Relaxed structures: Pm-3m CoAl(110) on Fm-3m HfN(100)

8 cells of CoAl(110) on 9 of HfN(100), with [1-1-1] along [011]; the film is strained by +4.1% and −1.8% in the plane and −0.4% along its normal. The learned potential PET-MAD placed the film on the substrate, for up to three pairs of terminations. DFT then relaxed up to 6 Å on each side of the interface, with the rest of the substrate held and the rest of the film rigid, and the same atoms of each slab alone.

The interface (48 Al, 48 Co, 54 Hf and 54 N atoms), relaxed in r2SCAN+rVV10:
204
Lattice="-9.5759 0 0 -3.192 -9.5759 0 0 0 38.4" pbc="T T F"
N -9.569 -6.384 7.172
N -6.377 -6.384 7.172
N -3.185 -6.384 7.172
N -9.569 -3.192 7.172
N -6.377 -3.192 7.172
N -3.185 -3.192 7.172
N -9.569 0 7.172
N -6.377 0 7.172
N -3.185 0 7.172
Hf -11.167 -7.98 7.373
Hf -7.975 -7.98 7.373
Hf -4.783 -7.98 7.373
Hf -11.167 -4.788 7.373
Hf -7.975 -4.788 7.373
Hf -4.783 -4.788 7.373
Hf -7.975 -1.596 7.373
Hf -4.783 -1.596 7.373
Hf -1.591 -1.596 7.373
N -11.168 -7.981 9.511
N -7.976 -7.981 9.511
N -4.784 -7.981 9.511
Hf -9.574 -6.385 9.533
Hf -6.382 -6.385 9.533
Hf -3.19 -6.385 9.533
N -11.168 -4.789 9.511
N -7.976 -4.789 9.511
N -4.784 -4.789 9.511
Hf -9.574 -3.193 9.533
Hf -6.382 -3.193 9.533
Hf -3.19 -3.193 9.533
N -7.976 -1.597 9.511
N -4.784 -1.597 9.511
N -1.592 -1.597 9.511
Hf -9.574 -0.001 9.533
Hf -6.382 -0.001 9.533
Hf -3.19 -0.001 9.533
Hf -11.172 -7.98 11.785
Hf -7.98 -7.98 11.785
Hf -4.788 -7.98 11.785
N -9.576 -6.384 11.785
N -6.384 -6.384 11.785
N -3.192 -6.384 11.785
Hf -7.98 -4.788 11.785
Hf -4.788 -4.788 11.785
Hf -1.596 -4.788 11.785
N -9.576 -3.192 11.785
N -6.384 -3.192 11.785
N -3.192 -3.192 11.785
Hf -7.98 -1.596 11.785
Hf -4.788 -1.596 11.785
Hf -1.596 -1.596 11.785
N -6.384 0 11.785
N -3.192 0 11.785
N 0 0 11.785
N -11.177 -7.988 13.993
N -7.981 -7.983 13.991
N -4.789 -7.985 14.01
Hf -3.192 -6.393 14.049
N -7.975 -4.795 13.994
N -4.791 -4.792 14.041
N -1.604 -4.789 14.001
N -7.988 -1.597 13.994
N -4.785 -1.604 14.002
N -1.597 -1.601 14.041
Hf -3.197 -0.002 14.047
Hf -9.584 -6.387 14.069
Hf -6.385 -6.391 14.075
Hf -9.571 -3.204 14.064
Hf -6.392 -3.189 14.059
Hf -3.195 -3.196 14.074
Hf -6.38 -0.007 14.07
Hf -0.004 -0.003 14.074
Hf -11.187 -7.975 16.29
Hf -7.973 -7.999 16.287
Hf -4.792 -7.994 16.313
Hf -11.182 -4.822 16.286
Hf -7.983 -4.777 16.275
Hf -4.79 -4.802 16.336
Hf -7.981 -1.623 16.277
Hf -4.786 -1.584 16.29
Hf -1.605 -1.598 16.339
N -9.57 -6.396 16.389
N -6.388 -6.386 16.39
N -3.21 -6.396 16.361
N -9.595 -3.208 16.39
N -6.373 -3.196 16.383
N -3.196 -3.202 16.382
N -9.577 -0.018 16.395
N -6.399 -0.004 16.389
N -3.186 -0.011 16.357
N -11.175 -7.974 18.436
N -7.981 -8.004 18.429
N -7.948 -4.777 18.438
N -1.645 -4.834 18.439
N -8.011 -1.626 18.43
N -4.758 -1.579 18.442
N -4.8 -7.999 18.462
N -4.796 -4.793 18.571
Hf -3.194 -3.216 18.629
N -1.602 -1.625 18.574
Hf -9.541 -6.375 18.697
Hf -6.435 -6.355 18.665
Hf -9.533 -0.061 18.697
Hf -6.424 -0.008 18.683
Hf -9.596 -3.297 18.761
Hf -6.373 -3.109 18.806
Hf -6.401 -9.543 18.945
Hf -3.2 -6.46 18.93
Co -4.817 -4.572 20.607
Co -1.601 -1.915 20.607
Co -11.215 -9.309 21.323
Co -8.055 -6.877 21.298
Co -9.612 -4.464 21.279
Al -7.244 -4.548 21.259
Al -2.426 -4.489 21.268
Co -6.451 -2.165 21.295
Al -8.809 -2.071 21.294
Al -4.045 -2.08 21.259
Al -8.814 -9.322 21.396
Co -6.462 -9.285 21.396
Al -4.058 -9.186 21.37
Al -5.628 -6.956 21.356
Al -10.454 -6.888 21.369
Co -3.22 -6.867 21.384
Al -4.066 -5.668 23.243
Al -10.439 -3.285 23.21
Al -5.639 -3.335 23.216
Al -2.437 -0.948 23.236
Al -12.02 -8.098 23.298
Co -9.635 -8.094 23.33
Al -7.253 -8.082 23.3
Co -11.246 -5.662 23.317
Al -8.844 -5.691 23.26
Co -6.447 -5.703 23.312
Co -8.037 -3.315 23.29
Co -3.257 -3.313 23.301
Co -4.828 -0.956 23.324
Co -9.64 -0.914 23.3
Al -7.236 -0.929 23.271
Co -4.85 -8.086 23.352
Co -4.861 -4.511 25.249
Co -1.655 -2.116 25.242
Co -11.23 -9.299 25.267
Al -8.836 -9.306 25.276
Co -6.442 -9.302 25.265
Al -4.051 -9.302 25.278
Al -10.441 -6.889 25.275
Co -8.05 -6.899 25.271
Al -5.652 -6.895 25.283
Co -3.259 -6.895 25.266
Co -9.642 -4.499 25.256
Al -7.25 -4.502 25.267
Al -2.461 -4.502 25.272
Al -8.839 -2.122 25.263
Co -6.445 -2.123 25.257
Al -4.051 -2.124 25.274
Al -12.035 -8.1 27.249
Co -9.639 -8.099 27.242
Al -7.247 -8.1 27.249
Co -4.852 -8.099 27.242
Co -11.236 -5.705 27.242
Al -8.843 -5.706 27.249
Co -6.448 -5.705 27.242
Al -4.055 -5.706 27.249
Al -10.439 -3.312 27.249
Co -8.044 -3.311 27.242
Al -5.651 -3.312 27.249
Co -3.256 -3.311 27.242
Co -9.639 -0.917 27.242
Al -7.247 -0.918 27.249
Co -4.852 -0.917 27.242
Al -2.459 -0.918 27.249
Co -11.237 -9.297 29.189
Al -8.843 -9.298 29.229
Co -6.449 -9.297 29.189
Al -4.055 -9.298 29.229
Al -10.439 -6.904 29.229
Co -8.045 -6.903 29.189
Al -5.651 -6.904 29.229
Co -3.257 -6.903 29.189
Co -9.641 -4.509 29.189
Al -7.247 -4.51 29.229
Co -4.853 -4.509 29.189
Al -2.459 -4.51 29.229
Al -8.843 -2.116 29.229
Co -6.449 -2.115 29.189
Al -4.055 -2.116 29.229
Co -1.661 -2.115 29.189
Co -9.637 -8.099 31.11
Co -4.849 -8.099 31.11
Co -11.233 -5.705 31.11
Co -6.445 -5.705 31.11
Co -8.041 -3.312 31.11
Co -3.253 -3.312 31.11
Co -9.637 -0.918 31.11
Co -4.849 -0.918 31.11
Al -12.031 -8.1 31.259
Al -7.243 -8.1 31.259
Al -8.839 -5.706 31.259
Al -4.051 -5.706 31.259
Al -10.435 -3.312 31.259
Al -5.647 -3.312 31.259
Al -7.243 -0.918 31.259
Al -2.455 -0.918 31.259

The strained slab of Pm-3m CoAl(110) alone (48 Al and 48 Co atoms), relaxed in r2SCAN+rVV10:
96
Lattice="-9.5759 0 0 -3.192 -9.5759 0 0 0 23.04" pbc="T T F"
Al -8.845 -9.319 6.482
Al -4.057 -9.319 6.482
Al -10.441 -6.925 6.482
Al -5.653 -6.925 6.482
Al -7.249 -4.531 6.482
Al -2.461 -4.531 6.482
Al -8.845 -2.137 6.482
Al -4.057 -2.137 6.482
Co -11.239 -9.319 6.649
Co -6.451 -9.319 6.649
Co -8.047 -6.925 6.649
Co -3.259 -6.925 6.649
Co -9.643 -4.531 6.649
Co -4.855 -4.531 6.649
Co -6.451 -2.137 6.649
Co -1.663 -2.137 6.649
Al -12.037 -8.122 8.54
Al -7.249 -8.122 8.54
Al -8.845 -5.728 8.54
Al -4.058 -5.728 8.54
Al -10.441 -3.334 8.54
Al -5.654 -3.334 8.54
Al -7.25 -0.94 8.54
Al -2.462 -0.94 8.54
Co -9.643 -8.122 8.57
Co -4.855 -8.122 8.57
Co -11.239 -5.728 8.57
Co -6.451 -5.728 8.57
Co -8.047 -3.334 8.57
Co -3.259 -3.334 8.57
Co -9.643 -0.94 8.57
Co -4.855 -0.94 8.57
Co -11.24 -9.319 10.534
Al -8.846 -9.319 10.526
Co -6.452 -9.319 10.534
Al -4.058 -9.319 10.526
Al -10.442 -6.925 10.526
Co -8.048 -6.925 10.534
Al -5.654 -6.925 10.526
Co -3.26 -6.925 10.534
Co -9.644 -4.531 10.534
Al -7.25 -4.531 10.526
Co -4.856 -4.531 10.534
Al -2.462 -4.531 10.526
Al -8.846 -2.137 10.526
Co -6.452 -2.137 10.534
Al -4.058 -2.137 10.526
Co -1.664 -2.137 10.534
Al -12.039 -8.123 12.512
Co -9.643 -8.122 12.505
Al -7.251 -8.123 12.512
Co -4.856 -8.122 12.505
Co -11.239 -5.728 12.505
Al -8.847 -5.729 12.512
Co -6.451 -5.728 12.505
Al -4.059 -5.729 12.512
Al -10.443 -3.335 12.512
Co -8.047 -3.334 12.505
Al -5.655 -3.335 12.512
Co -3.259 -3.334 12.505
Co -9.643 -0.94 12.505
Al -7.251 -0.941 12.512
Co -4.856 -0.94 12.505
Al -2.463 -0.941 12.512
Co -11.241 -9.32 14.453
Al -8.847 -9.321 14.493
Co -6.452 -9.32 14.453
Al -4.059 -9.321 14.493
Al -10.443 -6.927 14.493
Co -8.049 -6.926 14.453
Al -5.655 -6.927 14.493
Co -3.261 -6.926 14.453
Co -9.645 -4.532 14.453
Al -7.251 -4.533 14.493
Co -4.856 -4.532 14.453
Al -2.463 -4.533 14.493
Al -8.847 -2.139 14.493
Co -6.452 -2.138 14.453
Al -4.059 -2.139 14.493
Co -1.665 -2.138 14.453
Co -9.64 -8.122 16.373
Co -4.853 -8.122 16.373
Co -11.237 -5.728 16.373
Co -6.449 -5.728 16.373
Co -8.045 -3.334 16.373
Co -3.257 -3.334 16.373
Co -9.641 -0.94 16.373
Co -4.853 -0.94 16.373
Al -12.035 -8.123 16.522
Al -7.247 -8.123 16.522
Al -8.843 -5.729 16.522
Al -4.055 -5.729 16.522
Al -10.439 -3.335 16.522
Al -5.651 -3.335 16.522
Al -7.247 -0.941 16.522
Al -2.459 -0.941 16.522
